Relaxed structures from a DFT study of HN(CH3)2 adsorbed on Ru(0001)

They can include metastable forms and reference structures, such as a clean host or a free molecule. Learned potentials proposed many of the starting structures, and made any amorphous part.

A slab (C2H7NRu64), relaxed in rev-vdW-DF2 with the first 32 atoms held:
74
Lattice="10.8425 0 0 -5.4212 9.3898 0 0 0 22.5" pbc="T T F"
Ru 0 1.565 6
Ru 2.711 1.565 6
Ru 5.421 1.565 6
Ru 8.132 1.565 6
Ru -1.355 3.912 6
Ru 1.355 3.912 6
Ru 4.066 3.912 6
Ru 6.777 3.912 6
Ru -2.711 6.26 6
Ru 0 6.26 6
Ru 2.711 6.26 6
Ru 5.421 6.26 6
Ru -4.066 8.607 6
Ru -1.355 8.607 6
Ru 1.355 8.607 6
Ru 4.066 8.607 6
Ru 1.355 0.783 8.138
Ru 4.066 0.783 8.138
Ru 6.777 0.783 8.138
Ru 9.487 0.783 8.138
Ru 0 3.13 8.138
Ru 2.711 3.13 8.138
Ru 5.421 3.13 8.138
Ru 8.132 3.13 8.138
Ru -1.355 5.477 8.138
Ru 1.355 5.477 8.138
Ru 4.066 5.477 8.138
Ru 6.777 5.477 8.138
Ru -2.711 7.825 8.138
Ru 0 7.825 8.138
Ru 2.711 7.825 8.138
Ru 5.421 7.825 8.138
Ru 0.004 1.559 10.272
Ru 2.716 1.56 10.268
Ru 5.429 1.56 10.273
Ru 8.14 1.56 10.27
Ru -1.349 3.908 10.262
Ru 1.362 3.908 10.273
Ru 4.073 3.908 10.263
Ru 6.785 3.908 10.273
Ru -2.702 6.256 10.269
Ru 0.006 6.257 10.266
Ru 2.718 6.257 10.273
Ru 5.428 6.258 10.268
Ru -4.061 8.605 10.262
Ru -1.347 8.602 10.269
Ru 1.362 8.604 10.262
Ru 4.074 8.607 10.272
Ru 1.384 0.776 12.324
Ru 4.067 0.777 12.334
Ru 6.755 0.786 12.324
Ru 0.021 3.148 12.325
Ru 2.713 3.126 12.331
Ru 5.427 3.127 12.332
Ru 8.118 3.147 12.324
Ru -1.351 5.473 12.332
Ru 1.355 5.478 12.334
Ru 4.07 5.477 12.332
Ru 6.782 5.479 12.334
Ru -2.714 7.827 12.335
Ru 0.006 7.824 12.332
Ru 2.705 7.798 12.325
Ru 5.441 7.803 12.324
Ru 9.484 0.784 12.409
N 9.562 0.739 14.646
H 10.449 0.225 14.743
H -0.257 2.58 14.887
H 3.053 8.326 14.888
H 7.53 0.435 15.141
H 8.816 2.654 15.14
C -1.123 2.049 15.313
C 3.082 9.342 15.313
H -0.972 1.917 16.399
H 3.272 9.277 16.399

A slab (C2H7NRu64), relaxed in rev-vdW-DF2 with the first 32 atoms held:
74
Lattice="10.8425 0 0 -5.4212 9.3898 0 0 0 22.5" pbc="T T F"
Ru 0 1.565 6
Ru 2.711 1.565 6
Ru 5.421 1.565 6
Ru 8.132 1.565 6
Ru -1.355 3.912 6
Ru 1.355 3.912 6
Ru 4.066 3.912 6
Ru 6.777 3.912 6
Ru -2.711 6.26 6
Ru 0 6.26 6
Ru 2.711 6.26 6
Ru 5.421 6.26 6
Ru -4.066 8.607 6
Ru -1.355 8.607 6
Ru 1.355 8.607 6
Ru 4.066 8.607 6
Ru 1.355 0.783 8.138
Ru 4.066 0.783 8.138
Ru 6.777 0.783 8.138
Ru 9.487 0.783 8.138
Ru 0 3.13 8.138
Ru 2.711 3.13 8.138
Ru 5.421 3.13 8.138
Ru 8.132 3.13 8.138
Ru -1.355 5.477 8.138
Ru 1.355 5.477 8.138
Ru 4.066 5.477 8.138
Ru 6.777 5.477 8.138
Ru -2.711 7.825 8.138
Ru 0 7.825 8.138
Ru 2.711 7.825 8.138
Ru 5.421 7.825 8.138
Ru 0.007 1.563 10.268
Ru 2.719 1.561 10.269
Ru 5.427 1.562 10.266
Ru 8.139 1.562 10.273
Ru -1.348 3.912 10.272
Ru 1.36 3.91 10.262
Ru 4.074 3.907 10.269
Ru 6.784 3.909 10.262
Ru -2.702 6.255 10.27
Ru 0.005 6.253 10.271
Ru 2.716 6.255 10.268
Ru 5.43 6.255 10.273
Ru -4.057 8.603 10.273
Ru -1.349 8.603 10.262
Ru 1.362 8.603 10.273
Ru 4.073 8.603 10.263
Ru 1.361 0.784 12.334
Ru 4.07 0.778 12.332
Ru 6.776 0.783 12.334
Ru 9.492 0.782 12.332
Ru 0.019 3.107 12.324
Ru 2.708 3.132 12.335
Ru 5.427 3.129 12.332
Ru 8.127 3.102 12.325
Ru 1.385 5.471 12.324
Ru 4.067 5.472 12.334
Ru 6.755 5.481 12.324
Ru -2.724 7.842 12.325
Ru 0.021 7.843 12.325
Ru 2.713 7.821 12.331
Ru 5.427 7.822 12.332
Ru -1.358 5.479 12.409
N -1.276 5.428 14.645
H -0.407 4.884 14.739
H 8.423 3.66 14.892
H -0.19 7.234 14.886
H 7.525 5.188 15.138
H -1.955 7.367 15.145
C -2.36 4.676 15.314
C -1.073 6.732 15.314
H -2.174 4.609 16.401
H -0.923 6.592 16.399
